Relaxed structures from a DFT study of a free-standing 0.55 nm diameter [100] nanowire of CoAl (Pm-3m); 6 atoms per repeat

They can include metastable forms, forms that only their symmetry keeps from distorting, and reference structures, such as a clean host or a free molecule. Many lattices were held, and may come from another functional.

A wire (3 Al and 3 Co atoms), relaxed in PBEsol:
6
Lattice="2.8232 0 0 0 15.5 0 0 -7.75 13.4234" pbc="T F F"
Al 1.412 4.489 4.676
Co 0 5.818 5.99
Co 0 3.245 6.083
Al 1.412 1.838 7.325
Al 1.412 4.707 7.543
Co 0 3.153 8.653

A wire (3 Al and 3 Co atoms, net moment 0.9 μB), relaxed in PBEsol:
6
Lattice="2.8232 0 0 0 15.5 0 0 -7.75 13.4234" pbc="T F F"
Al 1.412 4.5 4.677
Co 0 5.825 5.993
Co 0 3.229 6.066
Al 1.412 1.839 7.336
Al 1.412 4.702 7.538
Co 0 3.156 8.659
